Relaxed structures: Fm-3m ZrN(100) on I41md NbP(001)

1 cell of ZrN(100) on 1 of NbP(001), with [01-1] along [010]; the film is strained by +2.9% and +2.9% in the plane and −0.8% along its normal. The learned potential PET-MAD placed the film on the substrate, for up to three pairs of terminations. DFT then relaxed up to 6 Å on each side of the interface, with the rest of the substrate held and the rest of the film rigid, and the same atoms of each slab alone.

The interface (6 N, 5 Nb, 5 P and 6 Zr atoms), relaxed in r2SCAN+rVV10:
22
Lattice="3.3343 0 0 0 3.3343 0 0 0 40.32" pbc="T T F"
P 1.668 1.659 7.321
Nb 0.003 3.326 8.204
P 0.002 1.66 10.141
Nb 1.668 3.328 11.106
P 0 0 12.996
Nb 1.667 1.667 13.939
P 1.664 0.001 15.845
Nb 3.33 1.668 16.787
P 1.662 1.67 18.691
Nb 3.329 0.003 19.559
Zr 1.66 1.671 21.593
N 3.327 0.003 21.731
Zr 3.326 0.004 23.916
N 1.659 1.671 23.874
N 3.326 0.004 26.165
Zr 1.659 1.671 26.165
Zr 3.326 0.004 28.436
N 1.659 1.671 28.436
N 3.328 0.003 30.729
Zr 1.659 1.671 30.693
Zr 3.328 0.004 32.857
N 1.664 1.672 33.029

The strained slab of Fm-3m ZrN(100) alone (6 N and 6 Zr atoms), relaxed in r2SCAN+rVV10:
12
Lattice="3.3343 0 0 0 3.3343 0 0 0 25.6" pbc="T T F"
N 3.323 0.005 7.127
Zr 1.656 1.673 7.266
Zr 3.323 0.006 9.445
N 1.656 1.673 9.369
N 3.323 0.006 11.664
Zr 1.656 1.673 11.664
Zr 3.323 0.006 13.935
N 1.656 1.673 13.935
N 3.325 0.005 16.229
Zr 1.656 1.673 16.192
Zr 3.324 0.006 18.356
N 1.661 1.673 18.528
